Relaxed point defects in InCdNaI3Br (Pnma)

Each is one defect in a periodic cell, named by the atoms that it adds and removes. Nearby atoms may have rearranged, and its site needn't be the most stable one. Unless it was free, the lattice is the bulk crystal's, which may come from another functional.

Br in place of one In atom (Br13Cd12I36In11Na12, charge +3, atomic moments summing to 0.7 μB), loosely relaxed in r2SCAN:
84
Lattice="0 -13.1423 0 -13.6616 0 0 0 0 -16.4731" pbc="T T T"
I -5.142 -7.639 -16.247
I -5.015 -12.061 -16.095
I -5.116 -3.306 -16.073
Br -0.922 -7.838 -15.345
Br -0.848 -3.194 -15.278
Br -0.896 -12.08 -15.131
Na -12.655 -5.537 -15.023
Na -12.562 -9.94 -14.914
Na -12.541 -1.071 -14.835
Cd -7.855 -12.061 -14.666
Cd -7.887 -7.741 -14.672
Cd -7.866 -3.286 -14.631
In -2.861 -5.517 -13.794
In -2.828 -1.135 -13.754
In -2.869 -9.901 -13.749
I -10.542 -12.077 -13.575
I -10.576 -7.739 -13.621
I -10.547 -3.277 -13.536
I -6.818 -9.9 -12.95
I -6.875 -5.529 -12.999
I -6.842 -1.093 -12.906
I -13.605 -9.856 -11.769
I -13.608 -5.565 -11.832
I -13.653 -1.122 -11.735
I -3.674 -7.66 -11.157
I -3.672 -3.369 -11.156
I -3.64 -12.08 -11.049
In -9.697 -5.54 -10.994
In -9.564 -9.97 -10.856
In -9.65 -1.135 -10.922
Cd -0.944 -3.422 -10.115
Cd -0.928 -11.988 -10.031
Cd -0.98 -7.693 -10.037
Na -5.618 -9.832 -9.813
Na -5.684 -5.526 -9.842
Na -5.755 -1.155 -9.828
Br -7.657 -7.698 -9.693
Br -7.737 -3.449 -9.557
Br -7.493 -11.974 -9.205
I -11.738 -3.337 -8.628
I -11.644 -7.696 -8.525
I -11.902 -12.098 -8.42
I -1.676 -1.235 -8.116
I -1.687 -9.785 -8.042
I -1.622 -5.527 -8.048
Br -5.766 -1.77 -6.958
Na -8.107 -7.534 -6.944
Cd -12.67 -1.294 -6.752
Cd -12.733 -9.727 -6.724
Na -7.803 -3.635 -6.676
Br -5.721 -9.254 -6.627
Br -5.639 -5.685 -6.627
Cd -12.685 -5.486 -6.648
Na -6.546 -12.131 -6.486
Br -3.729 -12.07 -5.917
In -3.419 -1.492 -5.591
I -10.004 -5.437 -5.404
I -10.224 -10.136 -5.049
I -10.196 -0.932 -4.989
I -0.374 -12.068 -4.854
I -0.021 -3.275 -4.856
I -13.608 -7.668 -4.78
In -4.915 -7.51 -4.809
In -11.656 -12.099 -3.446
I -6.978 -3.263 -3.359
I -6.939 -12.081 -3.315
I -7.283 -7.626 -3.313
I -3.526 -5.491 -3.285
I -3.497 -9.475 -3.134
In -10.933 -7.533 -2.733
In -10.337 -3.433 -2.546
I -3.151 -1.255 -2.5
Na -1.413 -7.392 -1.654
Na -0.711 -3.125 -1.666
Br -12.425 -10.278 -1.638
Cd -6 -1.087 -1.554
Br -12.409 -0.782 -1.591
Cd -5.978 -9.986 -1.505
Br -12.847 -5.517 -1.467
Cd -6.07 -5.351 -1.479
Na -1.205 -12.109 -1.445
I -8.628 -9.888 -0.202
I -8.749 -5.488 -0.197
I -8.623 -1.125 -0.161

Br in place of one In atom (Br13Cd12I36In11Na12, charge -1, atomic moments summing to 0.7 μB), relaxed in r2SCAN:
84
Lattice="0 -13.1423 0 -13.6616 0 0 0 0 -16.4731" pbc="T T T"
I -5.214 -11.953 -15.959
I -5.186 -7.657 -15.99
I -5.168 -3.29 -15.934
Br -1.072 -11.998 -15.126
Br -1.073 -7.628 -15.127
Br -1.044 -3.276 -15.074
Na -12.733 -9.821 -15.01
Na -12.692 -5.453 -14.975
Na -12.708 -1.047 -14.972
Cd -7.961 -12.011 -14.767
Cd -7.967 -7.607 -14.789
Cd -7.92 -3.284 -14.772
I -10.698 -7.645 -13.765
In -2.994 -1.071 -13.775
I -10.678 -12.001 -13.737
In -2.994 -9.824 -13.713
In -3.029 -5.45 -13.741
I -10.641 -3.249 -13.71
I -7.058 -9.812 -12.922
I -7.049 -5.489 -12.926
I -7.044 -1.05 -12.937
I -0.138 -5.432 -11.762
I -0.115 -1.097 -11.816
I -0.166 -9.811 -11.74
I -3.753 -12.027 -10.966
I -3.775 -7.617 -10.955
In -9.858 -5.506 -11.002
I -3.772 -3.271 -11.015
In -9.851 -1.051 -11.001
In -9.765 -9.829 -10.89
Cd -0.995 -12.099 -9.989
Cd -1.032 -7.567 -9.936
Cd -1.027 -3.281 -9.922
Na -5.925 -1.092 -9.89
Na -5.869 -9.802 -9.84
Br -7.985 -3.33 -9.804
Na -5.865 -5.432 -9.711
Br -7.85 -11.962 -9.507
Br -7.89 -7.626 -9.522
I -11.898 -12.01 -8.662
I -11.909 -7.639 -8.635
I -11.846 -3.302 -8.647
I -1.622 -1.151 -7.977
I -1.639 -9.831 -7.944
I -1.721 -5.454 -7.867
Br -6.033 -1.416 -7.099
Br -5.779 -9.592 -6.937
Br -5.823 -5.307 -6.868
Na -8.013 -3.392 -6.907
Na -7.322 -12.083 -6.569
Cd -12.446 -9.817 -6.57
Na -7.681 -7.463 -6.589
Cd -12.666 -5.435 -6.584
Cd -12.587 -1.083 -6.607
Br -3.648 -12.412 -5.566
I -9.74 -9.832 -5.561
I -9.944 -5.465 -5.486
In -4.079 -3.095 -5.549
I -9.879 -1.044 -5.547
In -3.499 -9.885 -5.438
I -13.427 -11.992 -4.793
I -13.502 -7.669 -4.778
I -13.512 -3.237 -4.766
I -6.723 -7.611 -3.391
I -6.707 -3.216 -3.401
I -6.823 -11.993 -3.324
In -10.623 -12.02 -2.848
In -10.661 -7.664 -2.777
In -10.687 -3.216 -2.784
I -3.062 -5.452 -2.597
I -3.109 -9.806 -2.394
I -3.035 -1.105 -2.255
Na -0.936 -12.052 -1.558
Cd -5.97 -9.79 -1.583
Cd -5.758 -5.431 -1.625
Cd -5.801 -1.031 -1.592
Na -0.959 -7.562 -1.548
Na -0.983 -3.313 -1.48
Br -12.662 -9.811 -1.409
Br -12.584 -5.44 -1.38
Br -12.6 -1.082 -1.376
I -8.619 -5.427 -0.366
I -8.705 -9.806 -0.31
I -8.607 -1.073 -0.327

Br in place of one In atom (Br13Cd12I36In11Na12, charge -3, atomic moments summing to 0.6 μB), relaxed in r2SCAN:
84
Lattice="0 -13.1423 0 -13.6616 0 0 0 0 -16.4731" pbc="T T T"
I -5.269 -12.054 -15.865
I -5.202 -7.615 -15.937
I -5.202 -3.34 -15.945
Br -1.066 -12.051 -15.073
Br -1.114 -7.593 -15.135
Br -1.109 -3.368 -15.139
Na -12.803 -9.804 -14.965
Na -12.76 -5.482 -14.96
Na -12.796 -1.152 -14.968
Cd -8.031 -12.056 -14.8
Cd -7.991 -7.62 -14.822
Cd -7.988 -3.343 -14.836
I -10.747 -12.054 -13.806
I -10.71 -7.647 -13.805
I -10.711 -3.313 -13.818
In -3 -9.869 -13.677
In -3.054 -5.485 -13.719
In -2.986 -1.106 -13.68
I -7.154 -9.83 -12.976
I -7.161 -1.138 -12.981
I -7.112 -5.473 -12.936
I -0.126 -9.684 -11.859
I -0.13 -1.282 -11.864
I -0.202 -5.482 -11.721
I -3.936 -12.05 -11.168
I -3.829 -7.647 -10.989
In -9.957 -5.477 -11.029
I -3.833 -3.318 -10.984
In -9.897 -9.929 -10.94
In -9.898 -1.042 -10.931
Cd -1.03 -12.054 -10.033
Na -5.972 -9.864 -10.002
Na -5.976 -1.094 -10.021
Cd -1.076 -7.656 -9.89
Cd -1.076 -3.305 -9.886
Br -8.046 -7.641 -9.764
Br -8.051 -3.316 -9.754
Na -5.962 -5.479 -9.72
Br -7.923 -12.057 -9.64
I -11.865 -7.616 -8.61
I -11.87 -3.322 -8.613
I -11.732 -12.041 -8.537
I -1.618 -9.754 -7.901
I -1.631 -1.197 -7.904
I -1.752 -5.478 -7.836
Br -5.853 -1.456 -7.254
Br -5.875 -9.505 -7.236
Br -5.955 -5.48 -6.93
Na -7.866 -7.55 -6.826
Na -7.846 -3.394 -6.82
Cd -12.536 -9.862 -6.606
Cd -12.686 -5.468 -6.578
Cd -12.55 -1.065 -6.606
Na -6.432 -12.06 -6.382
Br -3.663 -12.044 -5.461
I -9.828 -9.824 -5.47
I -9.941 -5.465 -5.475
I -9.835 -1.109 -5.474
In -3.641 -9.007 -5.32
In -3.633 -1.944 -5.312
I -13.433 -12.033 -4.729
I -13.473 -7.682 -4.726
I -13.479 -3.259 -4.731
I -6.622 -7.703 -3.418
I -6.62 -3.23 -3.424
I -6.816 -12.04 -3.25
In -10.57 -12.041 -2.917
In -10.628 -7.692 -2.814
In -10.627 -3.246 -2.823
I -3.006 -5.469 -2.593
I -2.998 -9.882 -2.034
I -2.983 -1.05 -2.033
Cd -5.717 -5.471 -1.692
Na -0.809 -12.026 -1.493
Cd -5.823 -9.83 -1.528
Na -0.928 -7.592 -1.522
Na -0.918 -3.345 -1.522
Cd -5.809 -1.107 -1.536
Br -12.577 -9.802 -1.351
Br -12.556 -5.474 -1.364
Br -12.576 -1.126 -1.356
I -8.608 -5.478 -0.455
I -8.656 -9.832 -0.375
I -8.652 -1.133 -0.383

I in place of one Na atom (Br12Cd12I37In12Na11, charge +2), loosely relaxed in r2SCAN:
84
Lattice="0 -13.1423 0 -13.6616 0 0 0 0 -16.4731" pbc="T T T"
I -5.028 -7.655 -16.063
I -5.028 -3.32 -16.1
I -4.999 -12.102 -15.946
Br -0.892 -3.396 -15.259
Br -0.899 -11.964 -15.196
Br -0.929 -7.633 -15.015
Na -12.657 -1.102 -14.963
Na -12.612 -9.807 -14.868
Cd -7.821 -7.647 -14.798
Na -12.618 -5.511 -14.814
Cd -7.833 -3.36 -14.805
Cd -7.78 -12.049 -14.73
I -10.576 -3.315 -13.857
I -10.536 -12.06 -13.797
I -10.539 -7.651 -13.776
In -2.954 -9.868 -13.723
In -2.928 -5.441 -13.71
In -2.9 -1.111 -13.725
I -6.906 -9.796 -13.03
I -6.92 -5.482 -12.97
I -6.925 -1.2 -13.046
I -0.054 -1.082 -11.765
I -0.09 -9.802 -11.686
I -0.077 -5.485 -11.665
I -3.745 -12.075 -11.094
In -9.758 -9.902 -11.071
In -9.712 -1.108 -11.092
I -3.818 -7.646 -11.028
In -9.73 -5.457 -11.039
I -3.742 -3.266 -11.017
Br -7.805 -12.089 -10.114
Cd -1.049 -12.033 -10.023
Cd -1.034 -3.248 -9.996
Na -5.938 -9.867 -9.898
Cd -1.137 -7.648 -9.94
Na -5.832 -1.097 -9.8
Na -5.859 -5.483 -9.736
Br -7.902 -7.638 -9.6
Br -7.823 -3.293 -9.56
I -11.919 -11.976 -8.605
I -11.882 -3.237 -8.622
I -11.948 -7.7 -8.397
I -1.953 -9.851 -7.967
I -1.754 -1.06 -7.962
I -1.8 -5.452 -7.924
Br -6.361 -10.102 -6.948
Br -5.452 -1.318 -6.914
Br -5.852 -5.593 -6.808
Cd -12.95 -9.917 -6.739
Na -7.963 -7.612 -6.716
Cd -12.75 -5.298 -6.726
Na -7.566 -3.243 -6.717
Cd -12.788 -1.006 -6.694
I -8.35 -12.051 -6.498
I -9.929 -1.097 -5.551
In -3.739 -3.357 -5.513
In -3.988 -12.141 -5.446
In -4.04 -7.647 -5.265
I -10.18 -5.587 -5.122
I -13.508 -11.968 -4.786
I -0.294 -7.615 -4.838
I -13.479 -3.191 -4.784
I -10.138 -9.449 -4.737
I -6.642 -3.29 -3.487
I -6.635 -7.733 -3.411
In -11.623 -7.635 -3.324
I -6.542 -12.08 -3.236
I -3.014 -1.106 -2.802
I -3.024 -5.501 -2.678
I -3.004 -9.916 -2.606
In -10.345 -3.135 -2.54
In -10.306 -12.085 -2.415
Cd -5.772 -5.48 -1.654
Na -0.951 -12.134 -1.575
Br -12.311 -5.767 -1.619
Na -0.968 -3.178 -1.623
Cd -5.658 -1.148 -1.559
Cd -5.682 -9.904 -1.472
Br -12.459 -9.49 -1.522
Br -12.522 -1.094 -1.396
Na -1.29 -7.706 -1.295
I -8.484 -9.881 -0.356
I -8.5 -5.497 -0.411
I -8.481 -1.125 -0.368

I in place of one Na atom (Br12Cd12I37In12Na11, charge +4), relaxed in r2SCAN:
84
Lattice="0 -13.1423 0 -13.6616 0 0 0 0 -16.4731" pbc="T T T"
I -4.889 -7.618 -16.171
I -5.103 -3.292 -16.058
I -4.9 -12.031 -16.009
Br -0.826 -12.111 -15.161
Br -0.758 -7.585 -15.22
Br -1.065 -3.3 -15.072
Na -12.632 -9.872 -14.951
Cd -7.639 -12.145 -14.908
Cd -7.589 -7.503 -14.932
Na -12.733 -1.231 -14.888
Na -12.746 -5.318 -14.829
Cd -7.823 -3.272 -14.77
In -2.688 -9.852 -13.718
In -2.962 -5.519 -13.674
I -10.57 -3.299 -13.714
In -3.011 -1.089 -13.701
I -10.303 -11.795 -13.427
I -10.351 -7.834 -13.268
I -6.48 -9.76 -13.137
I -6.943 -5.464 -12.964
I -6.962 -1.079 -12.947
I -0.069 -9.89 -11.708
In -8.897 -9.736 -11.744
I -0.061 -5.477 -11.679
I -0.092 -1.14 -11.677
I -3.772 -3.314 -11.083
I -3.779 -12.056 -11.025
I -3.729 -7.65 -10.969
In -9.965 -1.184 -10.981
In -9.941 -5.278 -10.881
Br -8.227 -11.574 -10.077
Cd -1.075 -12.083 -9.939
Br -8.067 -7.925 -9.888
Cd -1.022 -7.7 -9.929
Cd -1.097 -3.312 -9.927
Na -5.841 -1.173 -9.907
Na -5.799 -5.417 -9.798
Na -5.605 -9.853 -9.682
Br -7.89 -3.298 -9.609
I -11.982 -12.131 -8.586
I -11.906 -7.739 -8.613
I -11.946 -3.244 -8.382
I -1.793 -9.905 -7.905
I -1.786 -5.495 -7.915
I -1.989 -1.145 -7.939
Br -6.33 -0.927 -7.002
Br -5.559 -9.632 -6.871
Br -5.976 -5.503 -6.924
Cd -12.821 -9.962 -6.664
Na -7.706 -7.783 -6.705
Cd -12.751 -5.68 -6.694
Na -7.967 -3.399 -6.69
Cd -13.002 -1.037 -6.717
I -8.305 -12.155 -6.524
I -9.927 -9.931 -5.608
In -3.803 -7.575 -5.568
In -4.001 -11.952 -5.418
I -10.18 -5.418 -5.15
In -4.022 -3.36 -5.241
I -13.466 -7.79 -4.756
I -0.304 -3.356 -4.838
I -13.471 -12.144 -4.736
I -10.104 -1.51 -4.683
I -6.707 -7.675 -3.44
I -6.707 -3.268 -3.412
In -11.631 -3.317 -3.295
I -6.651 -12.017 -3.214
I -3.006 -9.865 -2.861
In -10.444 -7.849 -2.66
I -3.043 -5.445 -2.713
I -3.043 -1.076 -2.722
In -10.481 -11.995 -2.508
Cd -5.788 -5.47 -1.686
Na -1 -11.997 -1.562
Cd -5.641 -9.81 -1.621
Na -1.004 -7.778 -1.613
Br -12.313 -5.185 -1.6
Br -12.499 -1.434 -1.501
Cd -5.709 -1.092 -1.545
Br -12.551 -9.873 -1.369
Na -1.291 -3.241 -1.384
I -8.579 -5.49 -0.332
I -8.589 -1.077 -0.291
I -8.479 -9.798 -0.181

I in place of one Na atom (Br12Cd12I37In12Na11, charge -2), relaxed in r2SCAN:
84
Lattice="0 -13.1423 0 -13.6616 0 0 0 0 -16.4731" pbc="T T T"
I -5.079 -12.048 -15.986
I -5.12 -7.693 -16.014
I -5.115 -3.266 -16.013
Br -1.086 -12.052 -15.127
Na -12.752 -9.874 -14.974
Br -1.123 -7.726 -15.014
Br -1.121 -3.231 -15.01
Na -12.75 -1.083 -14.968
Cd -7.936 -7.662 -14.892
Na -12.849 -5.48 -14.911
Cd -7.934 -3.3 -14.901
Cd -7.883 -12.055 -14.821
I -10.656 -12.052 -13.867
I -10.697 -7.624 -13.929
I -10.697 -3.334 -13.941
In -3.037 -9.893 -13.62
In -3.079 -5.479 -13.598
In -3.042 -1.068 -13.617
I -7.024 -9.768 -13.081
I -7.024 -1.196 -13.083
I -7.05 -5.481 -12.988
I -0.165 -9.884 -11.737
I -0.163 -5.479 -11.719
I -0.169 -1.08 -11.736
In -9.985 -9.776 -11.167
In -9.984 -1.193 -11.177
I -3.774 -7.693 -10.954
In -9.78 -5.478 -11.003
I -3.78 -3.266 -10.952
I -3.787 -12.052 -10.768
Br -8.223 -12.059 -10.577
Cd -1.052 -7.688 -9.882
Cd -1.056 -3.274 -9.882
Cd -0.945 -12.055 -9.832
Na -5.872 -5.481 -9.665
Br -7.92 -7.681 -9.601
Br -7.919 -3.273 -9.608
Na -6.171 -10.079 -9.533
Na -6.183 -0.861 -9.509
I -11.77 -12.053 -8.633
I -11.912 -7.621 -8.621
I -11.914 -3.336 -8.62
I -1.754 -5.482 -7.891
I -1.564 -9.872 -7.837
I -1.578 -1.092 -7.83
I -7.201 -12.009 -7.241
Br -5.097 -9.021 -7.045
Br -5.144 -1.887 -7.004
Br -5.963 -5.466 -6.81
Na -7.712 -7.811 -6.675
Na -7.74 -3.157 -6.688
Cd -12.562 -1.104 -6.552
Cd -12.56 -9.852 -6.55
Cd -12.597 -5.477 -6.545
In -4.47 -12.02 -5.944
I -9.87 -5.48 -5.533
I -9.953 -1.179 -5.359
I -9.961 -9.761 -5.347
In -3.731 -7.234 -5.29
In -3.75 -3.696 -5.3
I -13.48 -12.05 -4.744
I -13.54 -7.625 -4.717
I -13.539 -3.33 -4.72
I -6.686 -12.047 -3.357
I -6.607 -7.65 -3.437
I -6.617 -3.306 -3.432
In -10.607 -12.047 -2.848
In -10.724 -7.652 -2.797
In -10.72 -3.298 -2.803
I -3.013 -9.838 -2.675
I -3.015 -1.109 -2.673
I -2.937 -5.476 -2.168
Na -0.974 -12.047 -1.567
Cd -5.708 -9.876 -1.626
Cd -5.742 -5.476 -1.585
Cd -5.709 -1.076 -1.63
Br -12.605 -9.863 -1.37
Na -0.944 -7.742 -1.423
Na -0.942 -3.211 -1.416
Br -12.603 -1.089 -1.366
Br -12.662 -5.477 -1.285
I -8.568 -9.865 -0.445
I -8.545 -5.483 -0.443
I -8.573 -1.088 -0.449

I in place of one Na atom (Br12Cd12I37In12Na11, charge +1, atomic moments summing to 0.7 μB), loosely relaxed in r2SCAN:
84
Lattice="0 -13.1423 0 -13.6616 0 0 0 0 -16.4731" pbc="T T T"
I -5.03 -3.276 -16.089
I -5.031 -12.084 -16.01
I -4.993 -7.679 -16.048
Br -0.931 -12.017 -15.178
Br -0.885 -3.402 -15.225
Br -0.96 -7.648 -15.014
Na -12.638 -1.121 -14.985
Na -12.63 -9.831 -14.872
Cd -7.791 -12.032 -14.79
Cd -7.796 -7.662 -14.817
Na -12.604 -5.546 -14.812
Cd -7.823 -3.348 -14.842
I -10.537 -12.062 -13.829
I -10.525 -7.683 -13.763
I -10.562 -3.326 -13.842
In -2.952 -9.888 -13.703
In -2.944 -5.45 -13.735
In -2.89 -1.11 -13.716
I -6.933 -1.176 -13.065
I -6.905 -9.819 -13.022
I -6.921 -5.482 -12.97
I -0.061 -1.154 -11.768
I -0.079 -9.843 -11.702
I -0.083 -5.501 -11.66
I -3.703 -12.096 -11.051
In -9.731 -5.462 -11.061
In -9.677 -1.088 -11.084
In -9.699 -9.935 -11.019
I -3.802 -7.665 -11.034
I -3.74 -3.294 -10.994
Br -7.671 -12.109 -10.111
Cd -1.003 -12.104 -9.987
Cd -1.111 -7.685 -9.949
Cd -1.037 -3.277 -9.92
Na -5.858 -9.852 -9.765
Na -5.872 -5.478 -9.748
Na -5.784 -1.133 -9.747
Br -7.896 -7.67 -9.6
Br -7.843 -3.279 -9.589
I -11.966 -12.071 -8.63
I -11.9 -3.292 -8.58
I -11.94 -7.755 -8.404
I -1.918 -9.871 -7.964
I -1.778 -5.498 -7.907
I -1.723 -1.116 -7.872
Br -5.741 -9.596 -6.866
Br -5.899 -5.479 -6.852
Br -5.611 -1.224 -6.875
I -8.562 -11.592 -6.756
Cd -12.948 -9.946 -6.742
Na -7.901 -7.638 -6.706
Na -7.725 -3.159 -6.699
Cd -12.735 -5.377 -6.637
Cd -12.694 -1.119 -6.566
In -4.06 -12.055 -5.519
In -4.04 -7.578 -5.492
In -3.833 -3.296 -5.509
I -9.986 -1.165 -5.323
I -10.126 -5.546 -5.245
I -13.447 -11.981 -4.77
I -0.276 -7.655 -4.799
I -10.007 -9.47 -4.658
I -13.586 -3.295 -4.725
I -6.654 -3.299 -3.477
I -6.66 -12.061 -3.406
I -6.582 -7.64 -3.437
In -11.603 -7.753 -3.162
I -3.04 -1.064 -2.796
I -3.04 -9.907 -2.693
In -10.447 -3.182 -2.729
I -2.96 -5.433 -2.597
In -10.423 -12.178 -2.515
Na -0.968 -12.071 -1.587
Cd -5.733 -9.893 -1.601
Cd -5.699 -5.467 -1.62
Na -1.029 -3.15 -1.585
Cd -5.728 -1.093 -1.645
Br -12.327 -5.855 -1.534
Br -12.592 -9.659 -1.421
Br -12.571 -1.097 -1.416
Na -1.29 -7.727 -1.33
I -8.505 -9.845 -0.389
I -8.472 -5.509 -0.394
I -8.527 -1.122 -0.405

I in place of one Na atom (Br12Cd12I37In12Na11, charge +3, atomic moments summing to 0.7 μB), relaxed in r2SCAN:
84
Lattice="0 -13.1423 0 -13.6616 0 0 0 0 -16.4731" pbc="T T T"
I -4.978 -7.628 -16.124
I -5.046 -3.305 -16.057
I -4.961 -12.008 -15.953
Br -0.869 -12.115 -15.168
Br -0.836 -7.569 -15.236
Na -12.646 -9.851 -14.959
Br -0.961 -3.33 -15.008
Cd -7.761 -7.539 -14.885
Cd -7.732 -12.097 -14.83
Na -12.638 -5.429 -14.753
Cd -7.8 -3.289 -14.79
Na -12.667 -1.171 -14.845
In -2.792 -9.846 -13.709
In -2.938 -5.511 -13.687
I -10.537 -3.283 -13.74
In -2.978 -1.098 -13.705
I -10.425 -11.921 -13.604
I -10.461 -7.706 -13.62
I -6.749 -9.739 -13.093
I -6.931 -5.463 -12.968
I -6.924 -1.122 -12.989
I -0.054 -9.871 -11.74
I -0.075 -5.47 -11.652
I -0.098 -1.143 -11.67
In -9.207 -9.782 -11.452
I -3.769 -12.041 -11.065
I -3.738 -7.677 -10.982
In -9.838 -5.385 -11.014
I -3.806 -3.311 -11.039
In -9.864 -1.118 -11.038
Br -7.94 -11.807 -10.104
Cd -1.065 -12.058 -9.987
Cd -1.03 -7.709 -9.947
Cd -1.131 -3.308 -9.921
Na -5.927 -1.103 -9.907
Na -5.863 -5.468 -9.79
Na -5.688 -9.861 -9.691
Br -7.935 -7.843 -9.702
Br -7.91 -3.313 -9.612
I -11.952 -12.107 -8.616
I -11.894 -7.74 -8.629
I -11.95 -3.232 -8.383
I -1.988 -1.115 -7.951
I -1.783 -9.911 -7.923
I -1.778 -5.506 -7.899
Br -6.349 -0.925 -6.982
Br -5.528 -9.65 -6.856
Br -5.907 -5.444 -6.884
Cd -12.799 -9.954 -6.688
Na -7.656 -7.751 -6.725
Cd -12.729 -5.672 -6.709
Na -7.974 -3.398 -6.711
Cd -13.001 -1.031 -6.75
I -8.328 -12.127 -6.506
I -9.917 -9.9 -5.588
In -3.777 -7.6 -5.532
In -4.006 -11.974 -5.414
In -4.031 -3.344 -5.28
I -10.168 -5.422 -5.172
I -13.453 -12.145 -4.764
I -13.461 -7.791 -4.766
I -0.298 -3.347 -4.827
I -10.08 -1.516 -4.649
I -6.677 -7.671 -3.472
I -6.647 -3.26 -3.421
In -11.637 -3.298 -3.274
I -6.597 -12.022 -3.242
I -3.017 -9.866 -2.835
I -3.021 -5.453 -2.696
I -3.013 -1.062 -2.664
In -10.42 -7.835 -2.639
In -10.423 -12 -2.459
Cd -5.767 -5.485 -1.674
Na -0.98 -11.992 -1.563
Cd -5.665 -9.81 -1.587
Na -1.008 -7.779 -1.614
Br -12.305 -5.177 -1.597
Br -12.499 -1.42 -1.485
Cd -5.688 -1.072 -1.504
Br -12.55 -9.866 -1.38
Na -1.305 -3.24 -1.297
I -8.533 -5.456 -0.386
I -8.5 -9.821 -0.306
I -8.53 -1.081 -0.326

I in place of one Cd atom (Br12Cd11I37In12Na12, charge +1), relaxed in r2SCAN:
84
Lattice="0 -13.1423 0 -13.6616 0 0 0 0 -16.4731" pbc="T T T"
I -5.014 -12.069 -16.206
I -4.87 -7.599 -16.155
I -5.063 -3.225 -16.103
I -9.809 -12.858 -15.088
Br -0.862 -11.997 -15.052
Br -0.961 -7.704 -15.091
Br -1.137 -3.266 -15.125
Na -12.638 -9.798 -14.951
Cd -7.606 -7.676 -14.99
Na -12.775 -1.222 -15.018
Na -12.861 -5.4 -14.927
Cd -7.692 -3.464 -14.567
In -2.857 -9.891 -13.785
In -3.051 -5.491 -13.703
I -10.564 -3.479 -13.727
In -3.073 -1.034 -13.734
I -10.263 -7.885 -13.415
I -6.617 -10.033 -13.217
I -6.808 -5.695 -12.926
I -6.937 -1.253 -12.925
I -10.875 -11.609 -12.486
I -0.153 -1.054 -11.757
I -0.366 -9.753 -11.665
I -0.129 -5.497 -11.713
In -8.821 -9.892 -11.592
I -3.688 -3.3 -11.031
In -9.666 -1.449 -11.021
I -3.785 -12.108 -10.91
I -3.849 -7.633 -10.892
In -10.187 -5.448 -10.884
Cd -0.986 -3.244 -9.923
Na -5.819 -1.257 -9.892
Cd -1.064 -12.029 -9.849
Br -7.944 -11.785 -9.805
Br -8.181 -8.078 -9.82
Cd -1.145 -7.609 -9.784
Na -5.718 -5.393 -9.759
Na -5.575 -9.911 -9.632
Br -7.861 -3.467 -9.559
I -11.999 -11.999 -8.588
I -12.016 -7.665 -8.617
I -11.943 -3.266 -8.638
I -1.811 -9.845 -7.791
I -1.774 -5.415 -7.848
I -1.752 -1.095 -7.849
Br -5.899 -1.011 -7.03
Br -5.862 -5.497 -6.917
Br -5.87 -9.8 -6.844
Na -7.851 -11.984 -6.677
Na -7.803 -3.248 -6.677
Cd -12.644 -5.478 -6.59
Cd -12.664 -1.023 -6.567
Cd -12.676 -9.835 -6.547
Na -7.811 -7.659 -6.511
I -9.892 -5.44 -5.622
In -3.893 -11.987 -5.51
I -9.933 -9.822 -5.496
In -3.892 -3.237 -5.528
I -9.93 -1.057 -5.549
In -3.82 -7.608 -5.439
I -13.55 -3.27 -4.797
I -13.54 -12.004 -4.715
I -13.534 -7.626 -4.746
I -6.684 -12.017 -3.536
I -6.602 -7.549 -3.492
I -6.733 -3.113 -3.373
In -10.804 -3.32 -2.855
I -2.907 -1.088 -2.887
In -10.696 -11.998 -2.779
I -3.042 -9.824 -2.802
I -3.038 -5.381 -2.797
In -10.624 -7.638 -2.745
Cd -5.75 -9.863 -1.659
Cd -5.732 -5.386 -1.66
Cd -5.514 -0.939 -1.716
Na -0.952 -11.991 -1.495
Na -0.956 -7.648 -1.545
Na -0.956 -3.287 -1.55
Br -12.559 -9.799 -1.361
Br -12.642 -1.117 -1.425
Br -12.628 -5.456 -1.314
I -8.71 -1.274 -0.668
I -8.476 -9.577 -0.52
I -8.487 -5.404 -0.28
